Relaxed point defects in Cs2Ga2As2O (C2/m)

Each is one defect in a periodic cell, named by the atoms that it adds and removes. Nearby atoms may have rearranged, and its site needn't be the most stable one. Unless it was free, the lattice is the bulk crystal's, which may come from another functional.

One interstitial Cs atom (As16Cs17Ga16O8, charge +1), loosely relaxed in r2SCAN+rVV10:
57
Lattice="4.3032 -8.17 -7.2547 -4.3032 -8.17 7.2547 -12.2896 0 0.0378" pbc="T T T"
O -7.896 -8.223 -7.157
Ga -6.043 -8.201 -6.839
As 0.847 -8.23 -5.692
Cs -8.508 -10.208 -4.793
Cs -8.593 -6.155 -4.819
Cs -1.773 -10.18 -4.628
Cs -2.339 -7.08 -4.65
Cs -5.448 -12.254 -2.382
Cs -5.432 -8.186 -2.383
Cs -5.465 -4.133 -2.441
Cs 0.713 -6.114 -2.344
Cs 0.76 -10.232 -2.181
As -2.506 -2.042 -1.657
As -8.789 -12.272 -1.595
As -8.787 -8.167 -1.601
As -8.768 -4.095 -1.582
As -2.603 -14.361 -1.491
As -2.607 -6.071 -1.469
As -2.66 -10.221 -1.427
Ga -7.936 -14.291 -0.419
Ga -7.973 -10.218 -0.439
Ga -7.943 -6.15 -0.418
Ga -7.872 -2.049 -0.444
Ga -1.816 -12.294 -0.311
Ga -1.818 -8.147 -0.309
Ga -1.743 -4.037 -0.337
O -5.998 -2.044 -0.302
O -6.089 -14.214 -0.05
O -6.128 -10.215 -0.012
O -12.268 -8.164 0.045
O -6.099 -6.223 -0.028
O -12.266 -12.282 0.056
O -12.204 -4.024 0.098
Ga -4.167 -2.039 0.156
Ga -4.251 -14.316 0.374
Ga -10.424 -12.275 0.397
Ga -4.289 -10.217 0.443
Ga -10.428 -8.16 0.39
Ga -4.26 -6.111 0.394
Ga -10.35 -4.054 0.415
As -9.621 -10.213 1.541
As -9.591 -14.273 1.564
As -3.477 -12.29 1.644
As -3.475 -8.146 1.645
As -9.609 -6.157 1.558
As -3.467 -4.016 1.568
As -9.411 -2.044 1.612
Cs -6.798 -11.95 2.339
Cs -6.802 -8.424 2.324
Cs -12.903 -10.212 2.435
Cs -12.906 -6.092 2.429
Cs -6.695 -5.106 2.59
Cs -3.537 -10.225 4.845
Cs -9.773 -8.146 4.801
Cs -3.596 -6.165 4.897
As -13.071 -8.171 5.673
Ga -6.04 -8.217 6.911

One interstitial Ga atom (As16Cs16Ga17O8, charge +3), loosely relaxed in r2SCAN+rVV10:
57
Lattice="4.3032 -8.17 -7.2547 -4.3032 -8.17 7.2547 -12.2896 0 0.0378" pbc="T T T"
Ga -6.04 -8.216 -6.802
As 0.81 -8.142 -5.602
Cs -2.512 -8.145 -4.786
Cs -8.628 -6.07 -4.71
Cs -8.586 -10.2 -4.268
Cs -5.548 -12.254 -2.359
Cs -5.548 -8.182 -2.353
Cs 0.628 -6.133 -2.377
Cs -5.528 -4.082 -2.377
Cs 0.582 -10.22 -2.306
As -2.722 -14.227 -1.627
As -2.702 -10.211 -1.577
As -2.718 -6.203 -1.619
As -8.841 -4.053 -1.551
As -2.586 -2.049 -1.616
As -8.85 -12.279 -1.508
As -8.854 -8.149 -1.506
Ga -1.845 -12.219 -0.359
Ga -8.025 -14.321 -0.345
Ga -8.004 -10.215 -0.321
Ga -1.846 -8.209 -0.349
Ga -8.026 -6.11 -0.342
Ga -2.074 -4.316 -0.319
Ga -7.972 -2.047 -0.336
Ga -0.625 -2.039 -0.311
O -6.184 -14.345 0.018
O -0.016 -12.282 0.008
O -6.162 -10.214 0.024
O -0.018 -8.145 0.021
O -6.188 -6.083 0.037
O -0.056 -3.73 0.04
O -6.109 -2.04 0.008
O -0.053 -0.349 0.034
Ga -4.372 -14.254 0.386
Ga -10.465 -12.261 0.432
Ga -4.331 -10.21 0.37
Ga -10.465 -8.163 0.436
Ga -4.374 -6.164 0.395
Ga -10.343 -4.032 0.455
Ga -4.344 -2.037 0.555
As -9.667 -14.326 1.63
As -3.475 -12.278 1.561
As -9.604 -10.213 1.636
As -3.487 -8.148 1.571
As -9.667 -6.096 1.629
As -3.493 -4.099 1.653
As -9.602 -2.038 1.695
Cs -12.781 -10.203 2.309
Cs -6.816 -12.271 2.371
Cs -6.822 -8.14 2.381
Cs -6.816 -4.095 2.47
Cs -12.931 -6.163 2.552
Cs -3.477 -10.231 4.282
Cs -9.834 -8.191 4.873
Cs -3.678 -6.148 4.874
As -13.145 -8.212 5.704
Ga -6.386 -7.943 6.93

One interstitial Ga atom (As16Cs16Ga17O8, charge +1), loosely relaxed in r2SCAN+rVV10:
57
Lattice="4.3032 -8.17 -7.2547 -4.3032 -8.17 7.2547 -12.2896 0 0.0378" pbc="T T T"
Ga -6.143 -8.158 -6.998
As 0.913 -8.213 -5.719
Cs -2.455 -8.243 -4.848
Cs -8.654 -6.171 -4.79
Cs -8.353 -10.178 -3.788
Cs 0.632 -6.218 -2.473
Cs -5.508 -4.125 -2.408
Cs -5.516 -12.272 -2.286
Cs 0.63 -10.22 -2.257
Cs -5.52 -8.159 -2.276
As -2.718 -2.041 -1.722
As -2.711 -14.245 -1.634
As -2.709 -6.196 -1.638
As -8.796 -4.094 -1.62
As -2.684 -10.215 -1.537
As -8.835 -12.32 -1.35
As -8.834 -8.107 -1.347
Ga -1.929 -4.162 -0.55
O 0.03 -3.965 -0.46
Ga -7.986 -2.044 -0.424
Ga -7.988 -14.382 -0.292
Ga -1.852 -12.267 -0.346
Ga -1.851 -8.167 -0.34
Ga -7.989 -6.047 -0.282
Ga -8.011 -10.214 -0.2
O -6.146 -2.037 -0.001
O -6.15 -14.365 0.072
O -12.306 -12.289 0.092
O -6.154 -10.213 0.077
O -12.306 -8.136 0.094
O -6.154 -6.054 0.092
Ga -10.446 -4.095 0.253
Ga -4.29 -2.034 0.319
Ga -4.304 -14.332 0.405
Ga -4.31 -10.209 0.432
Ga -4.306 -6.086 0.409
Ga -0.483 -2.058 0.376
Ga -10.477 -12.303 0.533
Ga -10.478 -8.113 0.535
As -3.386 -4.027 1.524
As -9.736 -2.042 1.509
As -3.479 -12.291 1.579
As -3.482 -8.127 1.583
As -9.676 -14.413 1.656
As -9.647 -10.21 1.708
As -9.677 -6.004 1.659
Cs -6.812 -12.314 2.396
Cs -12.928 -10.202 2.394
Cs -6.816 -8.096 2.398
Cs -6.753 -3.994 2.415
Cs -12.963 -6.051 2.465
Cs -3.641 -10.221 4.502
Cs -9.82 -8.145 4.835
Cs -3.672 -6.057 4.784
As -13.103 -8.168 5.631
Ga -6.224 -8.105 6.721
O -4.268 -8.299 6.799

One interstitial Ga atom (As16Cs16Ga17O8, charge +2, atomic moments summing to 0.6 μB), loosely relaxed in r2SCAN+rVV10:
57
Lattice="4.3032 -8.17 -7.2547 -4.3032 -8.17 7.2547 -12.2896 0 0.0378" pbc="T T T"
Ga -6.118 -8.199 -6.917
As 0.884 -8.173 -5.689
Cs -2.478 -8.215 -4.835
Cs -8.645 -6.113 -4.728
Cs -8.472 -10.197 -3.989
Cs 0.635 -6.177 -2.419
Cs -5.514 -4.106 -2.384
Cs -5.553 -12.247 -2.334
Cs 0.606 -10.222 -2.278
Cs -5.552 -8.187 -2.324
As -2.727 -14.2 -1.647
As -2.726 -6.234 -1.643
As -8.815 -4.079 -1.578
As -2.648 -2.047 -1.636
As -2.706 -10.215 -1.546
As -8.855 -12.302 -1.414
As -8.854 -8.129 -1.407
Ga -1.992 -4.293 -0.46
Ga -7.981 -2.045 -0.386
Ga -8.007 -14.351 -0.308
Ga -1.855 -12.231 -0.334
Ga -8.018 -10.218 -0.254
Ga -1.856 -8.201 -0.328
Ga -8.011 -6.08 -0.3
O -0.019 -3.831 -0.285
O -6.131 -2.037 0.009
O -6.166 -14.347 0.054
O -12.313 -12.284 0.08
O -6.17 -10.213 0.063
O -12.315 -8.146 0.088
O -6.173 -6.074 0.075
Ga -0.715 -2.044 0.11
Ga -10.422 -4.051 0.342
Ga -4.337 -14.279 0.403
Ga -4.334 -10.21 0.417
Ga -4.341 -6.14 0.411
Ga -4.298 -2.036 0.399
Ga -10.478 -12.286 0.498
Ga -10.48 -8.136 0.503
As -9.684 -14.384 1.641
As -3.483 -12.277 1.587
As -3.488 -8.143 1.591
As -9.684 -6.037 1.646
As -3.424 -4.07 1.564
As -9.69 -2.038 1.597
As -9.632 -10.213 1.683
Cs -6.819 -12.298 2.394
Cs -12.899 -10.204 2.398
Cs -6.823 -8.115 2.399
Cs -6.781 -4.023 2.422
Cs -12.954 -6.113 2.523
Cs -3.578 -10.227 4.449
Cs -3.671 -6.101 4.833
Cs -9.819 -8.164 4.866
As -13.118 -8.185 5.671
Ga -6.291 -7.969 6.793
O -4.319 -8.428 6.964

O in place of one As atom (As15Cs16Ga16O9, charge +1), loosely relaxed in r2SCAN+rVV10:
56
Lattice="4.3032 -8.17 -7.2547 -4.3032 -8.17 7.2547 -12.2896 0 0.0378" pbc="T T T"
Ga -6.148 -8.168 -6.889
As 0.836 -8.165 -5.693
Cs -8.663 -10.246 -4.963
Cs -8.654 -6.085 -4.959
Cs -2.525 -8.164 -4.889
Cs -5.494 -12.223 -2.365
Cs 0.704 -10.138 -2.416
Cs -5.757 -8.177 -2.441
Cs 0.695 -6.21 -2.426
Cs -5.491 -4.133 -2.366
As -2.667 -14.275 -1.586
As -2.667 -10.151 -1.628
As -2.675 -6.196 -1.622
As -8.822 -4.276 -1.552
As -2.672 -2.077 -1.585
As -8.819 -12.075 -1.544
O -8.697 -8.176 -0.73
Ga -7.977 -14.249 -0.381
Ga -1.859 -12.195 -0.423
Ga -1.735 -8.174 -0.391
Ga -1.857 -4.153 -0.423
Ga -7.98 -2.104 -0.381
Ga -8.018 -10.041 -0.247
Ga -8.022 -6.308 -0.249
O -12.117 -8.169 -0.124
O -6.144 -14.262 -0.02
O -0.015 -12.196 -0.01
O -6.167 -10.007 -0.034
O -6.171 -6.336 -0.045
O -0.012 -4.147 -0.02
O -6.146 -2.079 -0.02
Ga -4.302 -14.271 0.372
Ga -10.465 -12.205 0.391
Ga -4.311 -10.125 0.351
Ga -4.317 -6.214 0.35
Ga -10.463 -4.129 0.386
Ga -4.305 -2.06 0.373
Ga -10.352 -8.167 0.529
As -9.627 -14.27 1.545
As -3.502 -12.2 1.537
As -3.51 -4.135 1.528
As -9.63 -2.065 1.547
As -3.387 -8.167 1.597
As -9.612 -10.209 1.665
As -9.613 -6.122 1.662
Cs -6.771 -12.265 2.428
Cs -6.78 -4.057 2.427
Cs -12.941 -10.238 2.481
Cs -6.704 -8.163 2.523
Cs -12.936 -6.087 2.477
Cs -3.638 -10.261 4.862
Cs -9.798 -8.178 4.915
Cs -3.637 -6.098 4.864
As -13.118 -8.177 5.679
Ga -6.151 -8.175 6.832
O -4.312 -8.17 7.239

O in place of one Cs atom (As16Cs15Ga16O9, charge +1), relaxed in r2SCAN+rVV10:
56
Lattice="4.3032 -8.17 -7.2547 -4.3032 -8.17 7.2547 -12.2896 0 0.0378" pbc="T T T"
As -5.217 -9.772 -5.705
As 0.921 -8.168 -5.705
As -5.217 -6.554 -5.714
Cs -8.512 -10.112 -4.796
Cs -8.515 -6.205 -4.784
O -5.228 -8.158 -4.649
Cs -2.33 -8.174 -4.505
Cs 0.639 -10.176 -2.419
Cs 0.63 -6.181 -2.43
Cs -5.584 -12.081 -2.326
Cs -5.578 -4.275 -2.33
As -2.704 -14.232 -1.624
As -2.699 -2.109 -1.621
As -2.706 -10.217 -1.504
As -2.705 -6.129 -1.499
As -8.728 -8.172 -1.44
As -8.857 -12.386 -1.236
As -8.848 -3.961 -1.231
Ga -7.867 -14.546 -0.369
Ga -7.872 -1.794 -0.369
Ga -1.887 -12.259 -0.318
Ga -1.869 -8.173 -0.331
Ga -1.888 -4.086 -0.316
Ga -7.952 -10.198 -0.192
Ga -7.951 -6.149 -0.189
O -6.071 -14.356 -0.064
O -6.075 -1.982 -0.067
O -0.002 -8.169 -0.017
O -12.318 -4.047 0.149
O -12.318 -12.292 0.155
O -6.176 -10.338 0.301
O -6.176 -6.01 0.31
Ga -4.252 -14.307 0.383
Ga -10.478 -8.167 0.435
Ga -10.545 -4.345 0.449
Ga -4.256 -2.029 0.381
Ga -10.544 -12 0.459
Ga -4.318 -10.188 0.465
Ga -4.316 -6.142 0.471
As -3.477 -12.299 1.645
As -3.478 -4.032 1.649
As -9.636 -10.159 1.745
As -3.456 -8.165 1.671
As -9.642 -6.174 1.75
Cs -6.846 -12.371 2.403
Cs -12.996 -10.223 2.444
Cs -6.85 -3.958 2.406
Cs -6.737 -8.167 2.507
Cs -13.008 -6.095 2.453
Cs -3.727 -10.342 4.761
Cs -3.729 -6.011 4.758
Cs -9.691 -8.179 4.873
As -13.035 -8.17 5.386
Ga -6.192 -8.17 6.732
O -4.33 -8.172 6.96
Ga -14.799 -8.163 7.175

O in place of one Cs atom (As16Cs15Ga16O9, charge +3), relaxed in r2SCAN+rVV10:
56
Lattice="4.3032 -8.17 -7.2547 -4.3032 -8.17 7.2547 -12.2896 0 0.0378" pbc="T T T"
As -5.209 -9.721 -5.686
As 0.914 -8.176 -5.694
Cs -8.474 -10.11 -4.725
O -5.216 -8.096 -4.656
Cs -8.463 -6.25 -4.737
Cs -2.354 -8.16 -4.446
Cs 0.681 -10.193 -2.403
Cs 0.678 -6.162 -2.436
Cs -5.605 -12.086 -2.329
Cs -5.605 -4.265 -2.348
As -2.712 -14.255 -1.622
As -2.71 -2.089 -1.625
As -8.7 -8.17 -1.438
As -8.874 -12.395 -1.261
As -2.689 -10.235 -1.337
As -2.682 -6.094 -1.348
As -8.866 -3.946 -1.241
Ga -7.881 -14.547 -0.428
Ga -1.74 -8.16 -0.413
Ga -7.89 -1.783 -0.379
Ga -1.813 -12.343 -0.323
Ga -1.815 -3.995 -0.321
Ga -7.998 -10.22 -0.187
Ga -7.989 -6.125 -0.185
O -6.089 -14.381 -0.103
O -6.089 -1.981 -0.124
O -12.223 -8.172 -0.022
O -12.296 -12.356 0.184
O -12.291 -3.971 0.186
O -6.23 -10.399 0.349
Ga -4.295 -1.992 0.347
Ga -4.295 -14.361 0.353
Ga -10.415 -8.17 0.444
O -6.225 -5.962 0.358
Ga -10.518 -12.07 0.497
Ga -4.418 -10.257 0.543
Ga -4.409 -6.094 0.532
Ga -10.524 -4.316 0.463
As -9.515 -14.69 1.488
As -3.46 -8.173 1.483
As -3.479 -12.343 1.575
As -3.48 -4.003 1.579
As -9.639 -10.186 1.757
As -9.642 -6.154 1.764
Cs -6.866 -12.413 2.436
Cs -12.977 -10.245 2.431
Cs -12.986 -6.084 2.449
Cs -6.878 -3.92 2.442
Cs -6.77 -8.168 2.505
Cs -3.725 -10.325 4.725
Cs -3.728 -6.029 4.728
Cs -9.724 -8.184 4.816
As -13.076 -8.186 5.36
Ga -6.182 -8.177 6.753
O -4.33 -8.165 6.921
Ga -14.807 -8.162 7.164

O in place of one Cs atom (As16Cs15Ga16O9, charge -1), relaxed in r2SCAN+rVV10:
56
Lattice="4.3032 -8.17 -7.2547 -4.3032 -8.17 7.2547 -12.2896 0 0.0378" pbc="T T T"
Ga -6.089 -8.107 -6.9
As 0.877 -8.101 -5.715
Cs -8.569 -10.122 -4.883
Cs -8.539 -6.008 -4.89
Cs -2.431 -8.063 -4.845
O -8.869 -8.037 -2.981
Cs -5.433 -12.176 -2.371
Cs 0.782 -10.012 -2.396
Cs -5.574 -7.936 -2.448
Cs 0.809 -6.149 -2.411
As -2.628 -14.239 -1.609
As -8.762 -12.179 -1.596
As -2.631 -10.104 -1.59
As -2.638 -6.058 -1.568
As -8.637 -4.018 -1.559
As -2.636 -2.014 -1.592
As -8.714 -8.077 -1.236
Ga -7.93 -14.244 -0.406
Ga -1.801 -12.174 -0.427
Ga -1.764 -4.031 -0.398
Ga -7.882 -1.983 -0.351
Ga -7.887 -10.25 -0.298
Ga -1.83 -8.086 -0.346
Ga -7.835 -5.932 -0.253
O 0.058 -12.132 -0.118
O -12.188 -4.062 -0.072
O -6.095 -14.224 -0.037
O -6.07 -10.201 0.083
O -12.286 -8.096 0.118
O -6.108 -1.879 0.204
O -6.082 -6.104 0.313
Ga -4.259 -14.239 0.36
Ga -10.408 -12.174 0.363
Ga -4.23 -10.135 0.415
Ga -4.226 -6.011 0.419
Ga -10.363 -4.016 0.378
Ga -4.252 -2.01 0.366
Ga -10.491 -8.092 0.563
As -9.562 -14.224 1.533
As -3.421 -12.198 1.573
As -9.561 -10.168 1.626
As -3.406 -8.099 1.624
As -3.367 -3.997 1.611
As -9.563 -1.964 1.582
As -9.555 -6.032 1.656
Cs -12.872 -10.199 2.474
Cs -6.718 -8.121 2.459
Cs -12.896 -6.031 2.453
Cs -6.679 -3.952 2.475
Cs -6.814 -12.222 2.568
Cs -3.601 -10.193 4.846
Cs -3.61 -6.067 4.841
Cs -9.745 -8.244 4.882
As -13.053 -8.132 5.657
Ga -6.095 -8.127 6.842
O -16.525 -8.112 7.186

O in place of one Cs atom (As16Cs15Ga16O9, charge -3), loosely relaxed in r2SCAN+rVV10:
56
Lattice="4.3032 -8.17 -7.2547 -4.3032 -8.17 7.2547 -12.2896 0 0.0378" pbc="T T T"
Ga -6.128 -8.178 -6.935
As 0.712 -8.246 -5.673
Cs -8.495 -10.138 -4.738
Cs -8.46 -6.312 -4.722
Cs -3.147 -8.214 -4.117
Cs -5.448 -12.012 -2.357
Cs 0.696 -10.21 -2.369
Cs 0.604 -6.22 -2.421
Cs -5.478 -4.375 -2.441
O -5.257 -8.537 -2.151
As -2.673 -14.299 -1.56
As -8.807 -12.253 -1.607
As -8.799 -4.152 -1.631
As -2.664 -2.075 -1.605
As -2.531 -10.305 -1.485
As -8.77 -8.129 -1.507
As -2.652 -6.076 -1.462
Ga -4.785 -9.233 -0.583
Ga -7.965 -2.077 -0.469
Ga -7.926 -14.308 -0.42
Ga -7.981 -10.179 -0.396
Ga -1.835 -8.204 -0.356
Ga -7.917 -6.123 -0.315
Ga -1.821 -4.057 -0.333
Ga -1.867 -12.307 -0.211
O -6.12 -2.169 -0.194
O -6.089 -14.22 -0.124
O -12.257 -12.334 0.037
O -12.264 -4.051 0.041
O -12.287 -8.137 0.138
O -6.222 -10.236 0.175
O -6.169 -5.944 0.301
Ga -10.42 -4.111 0.347
Ga -4.279 -14.297 0.45
Ga -10.43 -12.266 0.381
Ga -10.424 -8.151 0.433
Ga -4.328 -2.074 0.356
Ga -4.298 -6.081 0.47
As -9.558 -14.303 1.496
As -3.597 -8.216 1.471
As -9.592 -2.07 1.457
As -9.623 -10.236 1.615
As -9.607 -6.088 1.644
As -3.444 -4.014 1.644
As -3.317 -12.49 1.775
Cs -6.658 -12.21 2.289
Cs -12.989 -10.25 2.367
Cs -6.812 -8.181 2.44
Cs -12.974 -6.129 2.376
Cs -6.766 -3.977 2.438
Cs -3.659 -10.274 4.79
Cs -3.694 -6.107 4.849
Cs -9.778 -8.166 4.891
As -13.116 -8.176 5.586
Ga -6.182 -8.187 6.878
O -4.307 -8.195 7.217

O in place of one Cs atom (As16Cs15Ga16O9, charge +2, atomic moments summing to 0.5 μB), relaxed in r2SCAN+rVV10:
56
Lattice="4.3032 -8.17 -7.2547 -4.3032 -8.17 7.2547 -12.2896 0 0.0378" pbc="T T T"
As -5.216 -9.772 -5.72
As 0.921 -8.17 -5.703
As -5.219 -6.562 -5.73
Cs -8.491 -10.102 -4.764
Cs -8.497 -6.223 -4.758
O -5.236 -8.162 -4.656
Cs -2.346 -8.18 -4.486
Cs 0.665 -10.183 -2.418
Cs 0.658 -6.159 -2.429
Cs -5.592 -12.091 -2.322
Cs -5.588 -4.262 -2.339
As -2.707 -14.243 -1.624
As -2.708 -2.102 -1.624
As -2.696 -10.219 -1.404
As -8.71 -8.167 -1.438
As -2.699 -6.113 -1.429
As -8.859 -12.395 -1.237
As -8.856 -3.957 -1.239
Ga -7.873 -14.556 -0.39
Ga -1.791 -8.154 -0.392
Ga -7.873 -1.793 -0.387
Ga -1.85 -12.308 -0.319
Ga -1.858 -4.037 -0.312
Ga -7.979 -10.207 -0.186
Ga -7.972 -6.133 -0.181
O -6.08 -14.372 -0.068
O -6.079 -1.974 -0.075
O -12.254 -8.163 -0.007
O -12.307 -12.326 0.164
O -12.307 -4.011 0.158
O -6.209 -10.368 0.338
O -6.203 -5.975 0.338
Ga -4.269 -14.335 0.368
Ga -10.444 -8.16 0.44
Ga -4.268 -2.01 0.367
Ga -10.533 -12.031 0.475
Ga -4.379 -10.237 0.517
Ga -4.367 -6.092 0.501
Ga -10.534 -4.307 0.47
As -3.462 -8.166 1.548
As -3.476 -12.319 1.616
As -3.474 -4.016 1.628
As -9.648 -10.171 1.752
As -9.649 -6.157 1.76
Cs -6.861 -12.403 2.42
Cs -12.991 -10.232 2.431
Cs -12.997 -6.084 2.447
Cs -6.859 -3.933 2.426
Cs -6.752 -8.164 2.51
Cs -3.729 -10.34 4.746
Cs -3.728 -6.02 4.742
Cs -9.703 -8.182 4.848
As -13.046 -8.177 5.364
Ga -6.184 -8.176 6.738
O -4.326 -8.172 6.927
Ga -14.8 -8.171 7.161

O in place of one Cs atom (As16Cs15Ga16O9, charge -2, atomic moments summing to 0.5 μB), loosely relaxed in r2SCAN+rVV10:
56
Lattice="4.3032 -8.17 -7.2547 -4.3032 -8.17 7.2547 -12.2896 0 0.0378" pbc="T T T"
Ga -6.11 -8.18 -6.942
As 0.736 -8.195 -5.673
Cs -8.488 -10.132 -4.711
Cs -8.434 -6.29 -4.711
Cs -3.157 -8.281 -4.015
Cs -5.474 -11.963 -2.37
Cs 0.664 -10.2 -2.351
Cs 0.597 -6.183 -2.407
Cs -5.495 -4.356 -2.447
O -5.254 -8.571 -2.115
As -2.66 -14.348 -1.611
As -8.807 -12.239 -1.616
As -8.812 -4.153 -1.648
As -2.677 -2.062 -1.603
As -8.787 -8.123 -1.506
As -2.67 -6.065 -1.44
As -2.57 -10.352 -1.305
Ga -7.927 -14.316 -0.456
Ga -4.86 -9.192 -0.51
Ga -7.96 -2.078 -0.48
Ga -8.004 -10.176 -0.379
Ga -1.763 -12.436 -0.282
Ga -1.836 -8.171 -0.331
Ga -7.926 -6.115 -0.32
Ga -1.816 -4.038 -0.323
O -6.083 -14.203 -0.202
O -6.115 -2.156 -0.201
O -12.206 -12.401 0.027
O -12.26 -4.051 0.031
O -12.289 -8.117 0.121
O -6.251 -10.233 0.225
O -6.18 -5.93 0.307
Ga -10.416 -4.108 0.343
Ga -4.297 -14.333 0.35
Ga -10.38 -12.295 0.379
Ga -10.425 -8.145 0.436
Ga -4.332 -2.046 0.351
Ga -4.314 -6.042 0.486
As -9.506 -14.329 1.506
As -3.608 -8.197 1.473
As -9.582 -2.067 1.453
As -3.324 -12.474 1.649
As -9.642 -10.246 1.611
As -9.611 -6.084 1.635
As -3.438 -3.981 1.651
Cs -6.681 -12.243 2.297
Cs -12.987 -10.238 2.351
Cs -6.838 -8.179 2.449
Cs -12.952 -6.102 2.391
Cs -6.769 -3.975 2.45
Cs -3.656 -10.264 4.826
Cs -9.795 -8.193 4.84
Cs -3.66 -6.135 4.813
As -13.115 -8.184 5.569
Ga -6.154 -8.204 6.876
O -4.294 -8.185 7.229

O in place of one Ga atom (As16Cs16Ga15O9, charge +1), relaxed in r2SCAN+rVV10:
56
Lattice="4.3032 -8.17 -7.2547 -4.3032 -8.17 7.2547 -12.2896 0 0.0378" pbc="T T T"
O -5.482 -8.588 -5.917
As 0.743 -8.117 -5.694
Cs -8.41 -6.322 -5.225
Cs -8.553 -10.03 -5.149
Cs -2.601 -8.064 -4.866
Cs 0.624 -10.151 -2.642
Cs 0.686 -6.066 -2.639
Cs -5.571 -8.126 -2.511
Cs -5.531 -12.252 -2.381
Cs -5.489 -4.125 -2.146
As -8.826 -12.32 -1.787
As -2.878 -14.32 -1.735
As -2.691 -10.158 -1.697
As -2.822 -2.051 -1.653
As -2.654 -6.183 -1.589
As -8.809 -4.122 -1.588
As -8.823 -8.259 -1.437
Ga -1.925 -12.278 -0.606
Ga -1.885 -4.073 -0.457
Ga -7.936 -10.401 -0.378
Ga -1.85 -8.208 -0.397
O -0.06 -12.261 -0.309
Ga -7.947 -6.139 -0.328
Ga -7.937 -2.22 -0.199
Ga -8.053 -14.069 -0.129
O -6.102 -10.25 -0.105
O -0.02 -4.086 -0.104
O -6.201 -14.185 0.036
Ga -10.545 -12.189 -0.023
O -6.115 -2.108 0.033
O -12.288 -8.221 0.101
O -6.122 -6.19 0.059
Ga -10.513 -7.871 0.243
Ga -4.347 -14.262 0.343
Ga -4.267 -10.232 0.307
Ga -10.491 -4.078 0.307
Ga -4.261 -6.183 0.415
Ga -4.281 -2.033 0.417
As -3.341 -12.265 1.467
As -9.388 -10.734 1.632
As -3.455 -8.241 1.598
As -9.606 -6.073 1.629
As -3.419 -4.095 1.564
As -9.457 -13.324 1.837
As -9.48 -2.222 1.779
Cs -12.846 -10.361 2.325
Cs -12.98 -6.087 2.347
Cs -6.847 -8.252 2.378
Cs -6.635 -4.176 2.523
Cs -6.415 -12.172 2.713
Cs -3.746 -6.357 4.911
Cs -3.688 -10.069 5.017
Cs -10.141 -8.174 5.036
Ga -6.322 -8.155 6.731
As -13.506 -8.182 6.834
O -4.56 -8.154 7.052

O in place of one Ga atom (As16Cs16Ga15O9, charge +3), relaxed in r2SCAN+rVV10:
56
Lattice="4.3032 -8.17 -7.2547 -4.3032 -8.17 7.2547 -12.2896 0 0.0378" pbc="T T T"
O -5.269 -8.181 -6.199
As 0.752 -8.178 -5.935
Cs -8.584 -10.068 -5.084
Cs -8.587 -6.273 -5.093
Cs -2.485 -8.191 -4.843
Cs 0.64 -6.161 -2.56
Cs 0.642 -10.191 -2.538
Cs -5.54 -12.157 -2.372
Cs -5.562 -8.179 -2.414
Cs -5.55 -4.179 -2.394
As -8.854 -12.204 -1.598
As -2.677 -10.141 -1.572
As -2.68 -6.188 -1.608
As -8.861 -4.139 -1.618
As -2.803 -2.104 -1.557
As -2.8 -14.241 -1.536
As -8.857 -8.171 -1.5
Ga -1.819 -12.196 -0.475
Ga -1.835 -4.151 -0.466
Ga -7.985 -14.126 -0.3
Ga -7.975 -10.213 -0.326
Ga -1.82 -8.151 -0.33
Ga -7.972 -6.129 -0.342
Ga -7.982 -2.233 -0.31
O 0.001 -12.21 -0.079
O -0.013 -4.126 -0.069
O -6.166 -14.154 -0.036
O -6.147 -10.172 0.037
O -6.146 -6.149 0.02
O -6.172 -2.208 0.007
O -12.285 -8.137 0.126
Ga -10.47 -12.227 0.3
Ga -10.483 -4.11 0.28
Ga -4.392 -14.205 0.421
Ga -4.315 -10.146 0.389
Ga -10.463 -8.148 0.399
Ga -4.311 -6.161 0.365
Ga -4.383 -2.152 0.408
As -3.429 -12.211 1.511
As -3.411 -4.131 1.531
As -9.567 -10.277 1.64
As -3.458 -8.147 1.623
As -9.547 -6.027 1.636
As -9.527 -14.328 1.665
As -9.533 -2.048 1.654
Cs -12.923 -10.24 2.43
Cs -6.689 -12.197 2.519
Cs -6.803 -8.152 2.463
Cs -12.9 -6.068 2.453
Cs -6.66 -4.137 2.544
Cs -3.691 -10.108 4.947
Cs -10.014 -8.172 4.984
Cs -3.677 -6.236 4.972
As -13.389 -8.182 6.476
Ga -6.166 -8.18 6.639
O -4.447 -8.184 7.055

O in place of one Ga atom (As16Cs16Ga15O9, charge -1), loosely relaxed in r2SCAN+rVV10:
56
Lattice="4.3032 -8.17 -7.2547 -4.3032 -8.17 7.2547 -12.2896 0 0.0378" pbc="T T T"
As 0.641 -8.19 -5.637
Cs -8.572 -6.302 -5.008
Cs -8.593 -10.11 -4.939
Cs -2.625 -8.133 -4.874
Cs 0.625 -6.15 -2.474
Cs -5.506 -4.162 -2.5
Cs 0.658 -10.268 -2.387
Cs -5.543 -8.158 -2.397
Cs -5.559 -12.194 -2.342
As -8.802 -4.176 -1.7
As -2.735 -14.243 -1.585
As -2.685 -10.191 -1.565
As -2.699 -6.151 -1.597
As -2.813 -2.118 -1.618
As -8.853 -12.211 -1.529
As -8.831 -8.154 -1.544
Ga -7.802 -2.295 -0.455
Ga -1.826 -12.24 -0.352
Ga -1.841 -8.142 -0.359
Ga -7.978 -6.118 -0.369
Ga -1.866 -4.114 -0.409
O -10.036 -0.665 -0.365
Ga -8 -10.183 -0.323
Ga -8.028 -14.224 -0.235
O -6.144 -14.171 -0.07
O -0.017 -4.129 -0.09
O -6.141 -10.15 0.023
O -6.143 -6.126 0.038
O -12.28 -12.193 0.113
O -12.292 -8.115 0.053
O -6.063 -2.367 0.076
O -0.364 -0.133 0.103
Ga -10.46 -4.038 0.283
Ga -4.338 -14.258 0.416
Ga -4.298 -10.18 0.419
Ga -10.452 -8.079 0.419
Ga -4.295 -6.113 0.396
Ga -4.26 -2.132 0.43
Ga -10.407 -12.18 0.526
As -9.671 -1.758 1.12
As -3.449 -12.231 1.612
As -3.454 -8.141 1.628
As -9.607 -5.983 1.607
As -3.396 -4.134 1.645
As -9.534 -14.15 1.667
As -9.618 -10.066 1.653
Cs -6.731 -12.128 2.447
Cs -12.948 -10.213 2.445
Cs -6.76 -8.081 2.44
Cs -12.941 -6.115 2.538
Cs -6.736 -4.049 2.481
Cs -9.776 -8.115 4.918
Cs -3.722 -10.117 4.976
Cs -3.527 -6.47 5.53
As -12.883 -8.317 5.832
Ga -6.375 -8.219 6.866
